Relaxed surfaces of PrPd2Al3 (P6/mmm)

Miller indices refer to the conventional cell with roughly a = 5.5 Å, c = 4.2 Å. A slab's termination, or an adsorbate's site, needn't be the most stable one. Unless it was free, the lattice is the bulk crystal's, which may come from another functional.

A (10-10) slab (9 Al, 6 Pd and 3 Pr atoms), relaxed in r2SCAN with the first 6 atoms held:
18
Lattice="4.2317 0 0 0 5.4676 0 0 0 28.1868" pbc="T T F"
Al 2.116 0 12.515
Pr 0 2.734 12.515
Pd 0 0 14.093
Al 2.116 1.367 14.883
Al 2.116 4.101 14.883
Pd 0 2.734 15.672
Al 2.116 2.734 7.813
Pr 0 0 7.875
Pd 0 2.734 9.412
Al 2.116 1.358 10.127
Al 2.116 4.11 10.127
Pd 0 0 10.96
Pr 0 0 17.222
Al 2.116 2.734 17.29
Pd 0 2.734 19.087
Al 2.116 1.37 19.687
Al 2.116 4.098 19.687
Pd 0 0 20.087

A (11-21) slab (30 Al, 20 Pd and 10 Pr atoms), relaxed in r2SCAN:
60
Lattice="6.9139 0 0 -0.8563 13.8012 0 0 0 27.0414" pbc="T T F"
Al -0.56 13.524 8.061
Al 1.265 1.989 8.908
Pr 4.785 1.974 8.92
Al 4.152 12.416 8.901
Al 4.619 5.514 8.985
Al 0.837 8.844 8.971
Pr 4.381 8.907 8.972
Pd -0.419 11.201 9.008
Pd 1.753 13.525 9.02
Pd -0.021 4.302 9.093
Pd 2.206 6.65 9.09
Al 2.407 4.223 9.919
Al 1.978 11.143 9.942
Pd 2.616 1.915 11.209
Al 0.212 3.019 11.212
Pd 4.713 4.15 11.233
Pr -0.003 6.502 11.227
Al 3.473 6.504 11.224
Pd 2.196 8.848 11.233
Al -0.215 9.932 11.224
Pd 4.298 11.079 11.206
Al 3.065 13.4 11.214
Pr -0.408 13.383 11.33
Al 4.964 1.822 12.382
Al 4.544 8.737 12.366
Al 2.805 0.619 13.525
Pd 0.428 1.784 13.526
Pr 2.59 4.064 13.521
Al 6.047 4.064 13.521
Pd 4.752 6.344 13.515
Al 2.375 7.508 13.516
Pd 0.012 8.662 13.515
Pr 2.162 10.964 13.521
Al 5.619 10.964 13.521
Pd 4.312 13.267 13.526
Al 0.216 6.305 14.66
Al -0.22 13.192 14.676
Pr 4.731 8.546 15.712
Al 1.707 1.623 15.817
Pr 5.183 1.626 15.814
Pd 0.467 3.978 15.809
Al 4.968 5.109 15.83
Pd 2.564 6.213 15.832
Al 1.259 8.529 15.827
Pd 0.026 10.85 15.835
Al 4.539 11.997 15.817
Pd 2.128 13.081 15.808
Al 2.773 3.905 17.122
Al 2.345 10.786 17.099
Pd 5.201 3.825 17.949
Pd 2.974 1.478 17.951
Pd 2.57 8.404 18.021
Pd 4.743 10.728 18.034
Al 0.561 2.613 18.056
Al 3.915 6.138 18.133
Pr 0.395 6.154 18.121
Al 0.172 9.513 18.14
Pr -0.057 13.022 18.07
Al 3.487 13.084 18.071
Al 4.884 8.404 18.98

A (11-20) slab (15 Al, 10 Pd and 5 Pr atoms), relaxed in r2SCAN:
30
Lattice="4.2317 0 0 0 9.4701 0 0 0 29.2289" pbc="T T F"
Al 2.116 7.217 8.002
Al 2.116 4.699 9.1
Pd 0 6.252 9.116
Pr 0 9.468 9.146
Pd 0 3.258 9.359
Al 2.116 2.315 10.418
Al 2.116 7.052 10.601
Al 2.116 0.003 11.839
Pd 0 1.559 11.881
Pr 0 4.745 11.916
Pd 0 7.917 11.889
Al 2.116 2.372 13.218
Al 2.116 7.102 13.264
Pd 0 3.127 14.614
Al 2.116 4.709 14.614
Pd 0 6.311 14.614
Pr 0 9.46 14.614
Al 2.116 2.372 16.011
Al 2.116 7.102 15.965
Pd 0 1.559 17.348
Pr 0 4.745 17.313
Pd 0 7.917 17.34
Al 2.116 0.003 17.39
Al 2.116 7.052 18.628
Al 2.116 2.315 18.811
Pd 0 3.258 19.87
Al 2.116 4.699 20.129
Pd 0 6.252 20.113
Pr 0 9.468 20.083
Al 2.116 7.217 21.227

A (20-21) slab (30 Al, 20 Pd and 10 Pr atoms), relaxed in r2SCAN:
60
Lattice="5.4676 0 0 0 19.3959 0 0 0 25.8907" pbc="T T F"
Pr 0 19.378 7.956
Pd 2.734 4.539 8.678
Pd 0 14.144 8.701
Al 2.734 1.882 8.754
Al 1.35 16.416 8.785
Al 4.118 16.416 8.785
Al 1.355 6.733 8.856
Al 4.112 6.733 8.856
Al 0 11.549 8.868
Pd 2.734 18.558 9.118
Pd 0 8.942 9.252
Pr 0 3.663 9.808
Pr 2.734 13.422 9.847
Pd 2.734 8.207 10.465
Pd 0 17.861 10.586
Al 1.369 0.712 10.812
Al 4.099 0.712 10.812
Al 2.734 5.575 10.922
Al 1.355 10.347 10.907
Al 4.112 10.347 10.907
Al 0 15.263 10.921
Pd 2.734 2.933 11.249
Pd 0 12.594 11.275
Pr 2.734 17.08 11.916
Pr 0 7.393 11.964
Pd 0 2.184 12.541
Pd 2.734 11.841 12.549
Al 1.367 4.384 12.945
Al 4.101 4.384 12.945
Al 1.367 14.082 12.945
Al 4.101 14.082 12.945
Al 0 18.967 12.931
Al 2.734 9.196 12.96
Pd 2.734 6.584 13.35
Pd 0 16.322 13.341
Pr 2.734 1.375 13.927
Pr 0 11.083 13.975
Pd 0 5.834 14.642
Pd 2.734 15.569 14.615
Al 0 3.192 14.969
Al 2.734 12.9 14.97
Al 1.379 17.816 14.984
Al 4.089 17.816 14.984
Al 1.365 8.055 15.079
Al 4.103 8.055 15.079
Pd 2.734 10.302 15.304
Pd 0 0.56 15.426
Pr 0 14.741 16.043
Pr 2.734 5.104 16.083
Pd 2.734 19.221 16.638
Pd 0 9.605 16.773
Al 1.378 2.034 17.034
Al 4.089 2.034 17.034
Al 2.734 16.614 17.023
Al 0 6.885 17.137
Al 1.384 11.747 17.106
Al 4.084 11.747 17.106
Pd 0 4.228 17.213
Pd 2.734 14.019 17.19
Pr 2.734 8.785 17.935
